Relaxed crystal structures

RuV2O5 (R-3m), relaxed in r2SCAN+U:
{"group": "R-3m", "cell": {"a": 3.03, "c": 35.055}, "sites": [["Ru", "3a", 0, 0, 0], ["V", "6c", 0, 0, 0.2056], ["O", "3b", 0, 0, 0.5], ["O", "6c", 0, 0, 0.1061], ["O", "6c", 0, 0, 0.3617]]}

RuV2O5 (C2/c), relaxed in r2SCAN+U:
{"group": "C2/c", "cell": {"a": 10.17, "b": 4.983, "c": 7.087, "beta": 112.25}, "sites": [["Ru", "4a", 0, 0, 0], ["V", "8f", 0.3724, -0.013, 0.7861], ["O", "8f", 0.0824, 0.3487, 0.9429], ["O", "8f", 0.3049, 0.644, 0.8366], ["O", "4e", 0, 0.1978, 0.25]]}

RuV2O5 (P1), relaxed in r2SCAN+U:
{"group": "P1", "cell": {"a": 5.006, "b": 5.543, "c": 7.174, "alpha": 70.6, "beta": 89.7, "gamma": 63.33}, "sites": [["Ru", "1a", 0, 0, 0], ["Ru", "1a", 0.2173, 0.5588, 0.9139], ["V", "1a", 0.263, 0.5082, 0.4397], ["V", "1a", 0.6288, 0.8018, 0.1988], ["V", "1a", 0.6488, 0.7604, 0.7105], ["V", "1a", 0.9961, 0.0546, 0.474], ["O", "1a", 0.0544, 0.5925, 0.172], ["O", "1a", 0.2079, 0.9461, 0.2627], ["O", "1a", 0.2989, 0.1637, 0.5478], ["O", "1a", 0.3648, 0.6264, 0.6452], ["O", "1a", 0.4447, 0.7782, 0.9592], ["O", "1a", 0.5622, 0.1722, 0.0518], ["O", "1a", 0.6552, 0.4247, 0.3623], ["O", "1a", 0.8362, 0.779, 0.4491], ["O", "1a", 0.8656, 0.9671, 0.7423], ["O", "1a", 0.9621, 0.3829, 0.8622]]}

RuV2O5 (P-1), relaxed in r2SCAN+U:
{"group": "P-1", "cell": {"a": 4.983, "b": 5.655, "c": 7.169, "alpha": 109.69, "beta": 90.63, "gamma": 62.17}, "sites": [["V", "1a", 0, 0, 0], ["V", "1b", 0, 0, 0.5], ["Ru", "2i", 0.613, 0.7663, 0.787], ["V", "2i", 0.6387, 0.731, 0.2806], ["O", "2i", 0.2437, 0.1746, 0.9372], ["O", "2i", 0.5754, 0.1678, 0.4541], ["O", "2i", 0.3521, 0.602, 0.8323], ["O", "2i", 0.0381, 0.6269, 0.3487], ["O", "2i", 0.1959, -0.0098, 0.2451]]}

RuV2O5 (Pmn21), relaxed in r2SCAN+U:
{"group": "Pmn2_1", "cell": {"a": 2.948, "b": 61.725, "c": 4.534}, "sites": [["Ru", "2a", 0, 0.0001, 0.367], ["Ru", "2a", 0, 0.0325, 0.7107], ["Ru", "2a", 0, 0.9671, 0.7118], ["V", "2a", 0, 0.0806, 0.0249], ["V", "2a", 0, 0.1521, 0.0262], ["Ru", "2a", 0, 0.2263, 0.002], ["V", "2a", 0, 0.2994, -0.0111], ["V", "2a", 0, 0.3712, -0.0088], ["V", "2a", 0, 0.4464, 0.0266], ["V", "2a", 0, 0.5182, 0.0266], ["Ru", "2a", 0, 0.5912, 0.0099], ["V", "2a", 0, 0.6643, -0.0091], ["V", "2a", 0, 0.7361, -0.0113], ["V", "2a", 0, 0.8122, 0.0298], ["V", "2a", 0, 0.8838, 0.0369], ["O", "2a", 0, 0.0631, 0.7205], ["O", "2a", 0, 0.1333, 0.7184], ["O", "2a", 0, 0.2047, 0.6927], ["O", "2a", 0, 0.2782, 0.7145], ["O", "2a", 0, 0.3502, 0.7166], ["O", "2a", 0, 0.4241, 0.7102], ["O", "2a", 0, 0.4968, 0.7001], ["O", "2a", 0, 0.5686, 0.697], ["O", "2a", 0, 0.6426, 0.7202], ["O", "2a", 0, 0.7147, 0.7133], ["O", "2a", 0, 0.7883, 0.7038], ["O", "2a", 0, 0.8609, 0.7214], ["O", "2a", 0, 0.9351, 0.6993], ["O", "2a", 0, 0.1026, 0.3375], ["O", "2a", 0, 0.1755, 0.311], ["O", "2a", 0, 0.2492, 0.3144], ["O", "2a", 0, 0.3209, 0.3165], ["O", "2a", 0, 0.3937, 0.31], ["O", "2a", 0, 0.4675, 0.3012], ["O", "2a", 0, 0.5396, 0.2984], ["O", "2a", 0, 0.6137, 0.323], ["O", "2a", 0, 0.6854, 0.3167], ["O", "2a", 0, 0.7579, 0.3028], ["O", "2a", 0, 0.8312, 0.32], ["O", "2a", 0, 0.902, 0.3412]]}

RuV2O5 (P2/c), relaxed in r2SCAN+U:
{"group": "P2/n", "cell": {"a": 9.788, "b": 5.12, "c": 7.13, "beta": 111.25}, "sites": [["V", "4g", 0.7375, 0.7447, -0.013], ["Ru", "4g", 0.1417, 0.7508, 0.7936], ["V", "4g", 0.3909, 0.7559, 0.2361], ["O", "4g", 0.8284, 0.0848, 0.9357], ["O", "4g", 0.656, 0.3979, 0.0347], ["O", "4g", 0.0579, 0.4053, 0.8425], ["O", "4g", 0.4436, 0.0941, 0.1652], ["O", "2f", 0.75, 0.9206, 0.25], ["O", "2e", 0.75, 0.5402, 0.75]]}

RuV2O5 (P1), relaxed in r2SCAN+U:
{"group": "P1", "cell": {"a": 5.014, "b": 5.643, "c": 7.142, "alpha": 109.42, "beta": 90.24, "gamma": 62.65}, "sites": [["Ru", "1a", 0.025, 0.995, 0.995], ["Ru", "1a", 0.6139, 0.7771, 0.7896], ["V", "1a", 0.0026, 0.0149, 0.5003], ["V", "1a", 0.3787, 0.27, 0.2265], ["V", "1a", 0.6425, 0.7343, 0.2725], ["V", "1a", 0.371, 0.2569, 0.7105], ["O", "1a", 0.2679, 0.1869, 0.9499], ["O", "1a", 0.7525, 0.8432, 0.0628], ["O", "1a", 0.5854, 0.1711, 0.4463], ["O", "1a", 0.4261, 0.8394, 0.5421], ["O", "1a", 0.3619, 0.606, 0.8358], ["O", "1a", 0.6751, 0.3949, 0.1628], ["O", "1a", 0.0425, 0.6368, 0.3407], ["O", "1a", 0.9713, 0.3878, 0.6555], ["O", "1a", 0.2181, 0.0018, 0.25], ["O", "1a", 0.8139, 0.0129, 0.7513]]}

RuV2O5 (C2), relaxed in r2SCAN+U:
{"group": "C2", "cell": {"a": 10.063, "b": 4.979, "c": 14.265, "beta": 112.25}, "sites": [["Ru", "4c", 0.3886, 0.985, 0.0212], ["V", "4c", 0.9885, 0.0172, 0.1219], ["V", "4c", 0.6337, 0.0113, 0.2418], ["V", "4c", 0.3651, 0.0114, 0.2626], ["Ru", "4c", 0.0046, 0.0221, 0.3789], ["V", "4c", 0.6219, 0.9821, 0.4775], ["O", "4c", 0.0917, 0.3396, 0.1082], ["O", "4c", 0.0867, 0.3596, 0.5962], ["O", "4c", 0.9182, 0.6666, 0.155], ["O", "4c", 0.9232, 0.6641, 0.6532], ["O", "4c", 0.3039, 0.6331, 0.0472], ["O", "4c", 0.2974, 0.6547, 0.5435], ["O", "4c", 0.6802, 0.3594, 0.2062], ["O", "4c", 0.6942, 0.3743, 0.7035], ["O", "2a", 0, 0.8201, 0], ["O", "4c", 0.0002, 0.2155, 0.2482], ["O", "2b", 0, 0.8203, 0.5]]}

RuV2O5 (Cc), relaxed in r2SCAN+U:
{"group": "Cc", "cell": {"a": 9.895, "b": 4.838, "c": 7.325, "beta": 111.8}, "sites": [["V", "4a", 0.995, -0.0029, 0.995], ["Ru", "4a", 0.392, 1.002, 0.8078], ["V", "4a", 0.629, 0.0158, 0.2362], ["O", "4a", 0.0952, 0.3425, 0.9721], ["O", "4a", 0.9146, 0.6748, 0.0699], ["O", "4a", 0.3044, 0.6515, 0.8611], ["O", "4a", 0.6907, 0.3326, 0.1652], ["O", "4a", 0.0074, 0.1743, 0.2536]]}

RuV2O5 (Pc), relaxed in r2SCAN+U:
{"group": "Pn", "cell": {"a": 9.795, "b": 5.069, "c": 7.164, "beta": 111.03}, "sites": [["V", "2a", 0.742, 0.7455, 0.99], ["V", "2a", 0.2588, 0.2704, 1.0074], ["Ru", "2a", 0.1465, 0.7453, 0.7983], ["Ru", "2a", 0.8638, 0.2489, 0.2102], ["V", "2a", 0.3907, 0.7746, 0.2337], ["V", "2a", 0.6141, 0.2486, 0.7678], ["O", "2a", 0.8371, 0.0888, 0.9428], ["O", "2a", 0.178, 0.9246, 0.0662], ["O", "2a", 0.6607, 0.3985, 0.0393], ["O", "2a", 0.3526, 0.5998, 0.9715], ["O", "2a", 0.0661, 0.3952, 0.8542], ["O", "2a", 0.9472, 0.5974, 0.1592], ["O", "2a", 0.4494, 0.0976, 0.1661], ["O", "2a", 0.5622, 0.905, 0.8379], ["O", "2a", 0.7544, 0.9216, 0.25], ["O", "2a", 0.7545, 0.5355, 0.7581]]}

RhV2O5 (C2/c), relaxed in r2SCAN+U:
{"group": "C2/c", "cell": {"a": 10.071, "b": 5.087, "c": 6.999, "beta": 112.42}, "sites": [["Rh", "4a", 0, 0, 0], ["V", "8f", 0.3683, -0.0016, 0.7754], ["O", "8f", 0.0802, 0.3496, 0.9439], ["O", "8f", 0.3022, 0.6574, 0.834], ["O", "4e", 0, 0.2061, 0.25]]}

RhV2O5 (P1), relaxed in r2SCAN+U:
{"group": "P1", "cell": {"a": 5.04, "b": 5.615, "c": 7.124, "alpha": 69.81, "beta": 88.63, "gamma": 63.17}, "sites": [["Rh", "1a", 0, 0, 0], ["Rh", "1a", 0.237, 0.526, 0.9119], ["V", "1a", 0.2618, 0.4914, 0.436], ["V", "1a", 0.6293, 0.7822, 0.2014], ["V", "1a", 0.64, 0.744, 0.7079], ["V", "1a", 0.9962, 0.034, 0.4787], ["O", "1a", 0.054, 0.5883, 0.1639], ["O", "1a", 0.2108, 0.9334, 0.2636], ["O", "1a", 0.295, 0.1512, 0.543], ["O", "1a", 0.3683, 0.6007, 0.6384], ["O", "1a", 0.4361, 0.7718, 0.9543], ["O", "1a", 0.5719, 0.1418, 0.0586], ["O", "1a", 0.6564, 0.4064, 0.3594], ["O", "1a", 0.8338, 0.7621, 0.4504], ["O", "1a", 0.8866, 0.9314, 0.7541], ["O", "1a", 0.9635, 0.3853, 0.851]]}

RuV2O5 (C2/c), relaxed in HSE06:
{"group": "C2/c", "cell": {"a": 10.07, "b": 5.076, "c": 6.991, "beta": 112.07}, "sites": [["Ru", "4a", 0, 0, 0], ["V", "8f", 0.3686, 0.0045, 0.7783], ["O", "8f", 0.0807, 0.3523, 0.9425], ["O", "8f", 0.3058, 0.656, 0.8341], ["O", "4e", 0, 0.201, 0.25]]}

RuV2O5 (P-1), relaxed in r2SCAN+U:
{"group": "P-1", "cell": {"a": 4.988, "b": 5.701, "c": 7.088, "alpha": 109.55, "beta": 89.55, "gamma": 63}, "sites": [["Ru", "1a", 0, 0, 0], ["Ru", "1b", 0, 0, 0.5], ["V", "2i", 0.6135, 0.7428, 0.7865], ["V", "2i", 0.6335, 0.7458, 0.2845], ["O", "2i", 0.2642, 0.1652, 0.9453], ["O", "2i", 0.5675, 0.1642, 0.4399], ["O", "2i", 0.3427, 0.6051, 0.8367], ["O", "2i", 0.0459, 0.6147, 0.3372], ["O", "2i", 0.1956, 0.0013, 0.2498]]}

RuV2O5 (P2/c), relaxed in HSE06:
{"group": "P2/n", "cell": {"a": 9.739, "b": 5.11, "c": 7.109, "beta": 111.1}, "sites": [["V", "4g", 0.7383, 0.7478, 0.9871], ["Ru", "4g", 0.1423, 0.7512, 0.7929], ["V", "4g", 0.3907, 0.7544, 0.235], ["O", "4g", 0.8286, 0.0868, 0.9349], ["O", "4g", 0.6579, 0.3987, 0.0357], ["O", "4g", 0.056, 0.4022, 0.8411], ["O", "4g", 0.4425, 0.0923, 0.1651], ["O", "2f", 0.75, 0.9238, 0.25], ["O", "2e", 0.75, 0.5367, 0.75]]}

RuV2O5 (P2/c), relaxed in r2SCAN+U:
{"group": "P2/c", "cell": {"a": 9.774, "b": 5.097, "c": 7.211, "beta": 111.81}, "sites": [["V", "2a", 0, 0, 0], ["V", "2b", 0.5, 0.5, 0], ["Ru", "4g", 0.3853, 0.0039, 0.7822], ["V", "4g", 0.8688, 0.5002, 0.7804], ["O", "4g", 0.0824, 0.3512, 0.9417], ["O", "4g", 0.5862, 0.8318, 0.9522], ["O", "4g", 0.3008, 0.6611, 0.8286], ["O", "4g", 0.8121, 0.1628, 0.844], ["O", "2e", 0, 0.2016, 0.25], ["O", "2f", 0.5, 0.6643, 0.25]]}

RuV2O5 (P-1), relaxed in r2SCAN+U:
{"group": "P-1", "cell": {"a": 5.652, "b": 7.277, "c": 8.803, "alpha": 98.83, "beta": 97.12, "gamma": 112.62}, "sites": [["Ru", "2i", 0.0451, 0.2033, 0.2915], ["Ru", "2i", 0.0495, 0.7017, 0.301], ["V", "2i", 0.3197, 0.8752, 0.0896], ["V", "2i", 0.3226, 0.3647, 0.0894], ["V", "2i", 0.3956, 0.7836, 0.6698], ["V", "2i", 0.3946, 0.2837, 0.6756], ["O", "2i", 0.0232, 0.81, 0.9419], ["O", "2i", 0.0883, 0.5771, 0.6696], ["O", "2i", 0.1202, 0.2189, 0.5236], ["O", "2i", 0.2129, -0.0008, 0.2684], ["O", "2i", 0.2567, 0.6202, 0.1489], ["O", "2i", 0.2981, 0.3861, 0.8679], ["O", "2i", 0.3249, 0.0213, 0.7322], ["O", "2i", 0.3722, 0.7664, 0.4559], ["O", "2i", 0.428, 0.4083, 0.317], ["O", "2i", 0.487, 0.1663, 0.0771]]}

TiV2O5 (P-1), relaxed in r2SCAN+U:
{"group": "P-1", "cell": {"a": 5.85, "b": 7.144, "c": 8.963, "alpha": 98.87, "beta": 98.92, "gamma": 112.63}, "sites": [["Ti", "2i", 0.0431, 0.1831, 0.3086], ["Ti", "2i", 0.0306, 0.6766, 0.309], ["V", "2i", 0.3026, 0.8756, 0.0669], ["V", "2i", 0.3302, 0.3762, 0.0799], ["V", "2i", 0.4366, 0.7885, 0.6749], ["V", "2i", 0.4393, 0.2834, 0.6775], ["O", "2i", 0.004, 0.8063, 0.9202], ["O", "2i", 0.0815, 0.5945, 0.6727], ["O", "2i", 0.1113, 0.2281, 0.5306], ["O", "2i", 0.182, -0.0207, 0.2654], ["O", "2i", 0.2413, 0.6309, 0.1504], ["O", "2i", 0.2911, 0.3849, 0.8488], ["O", "2i", 0.3168, 0.0086, 0.7322], ["O", "2i", 0.3611, 0.7662, 0.4579], ["O", "2i", 0.3959, 0.4005, 0.3151], ["O", "2i", 0.4848, 0.175, 0.0804]]}

RuV2O5 (P-1), relaxed in HSE06:
{"group": "P-1", "cell": {"a": 5.63, "b": 7.253, "c": 8.752, "alpha": 98.67, "beta": 96.63, "gamma": 112.88}, "sites": [["Ru", "2i", 0.0472, 0.2026, 0.2903], ["Ru", "2i", 0.0511, 0.7034, 0.2985], ["V", "2i", 0.3179, 0.8744, 0.0924], ["V", "2i", 0.3218, 0.3616, 0.0912], ["V", "2i", 0.3909, 0.7818, 0.6685], ["V", "2i", 0.3914, 0.2824, 0.6752], ["O", "2i", 0.0196, 0.8095, 0.9447], ["O", "2i", 0.094, 0.5787, 0.673], ["O", "2i", 0.1232, 0.2196, 0.5264], ["O", "2i", 0.2184, 1.0008, 0.2701], ["O", "2i", 0.259, 0.6193, 0.151], ["O", "2i", 0.3027, 0.3879, 0.87], ["O", "2i", 0.3277, 0.0208, 0.7331], ["O", "2i", 0.3743, 0.7659, 0.457], ["O", "2i", 0.4283, 0.4082, 0.3147], ["O", "2i", 0.4841, 0.1669, 0.0761]]}

RuV2O5 (P21/c), relaxed in HSE06:
{"group": "P2_1/c", "cell": {"a": 9.82, "b": 4.831, "c": 7.209, "beta": 109.41}, "sites": [["Ru", "4e", 0.2469, 0.2358, 0.2518], ["V", "4e", 0.1237, 0.7068, 0.8344], ["V", "4e", 0.3653, 0.697, 0.6678], ["O", "4e", 0.058, 0.0718, 0.7256], ["O", "4e", 0.1575, 0.6065, 0.597], ["O", "4e", 0.251, 0.0528, 0.5096], ["O", "4e", 0.3262, 0.6047, 0.3857], ["O", "4e", 0.4528, 0.1013, 0.2883]]}
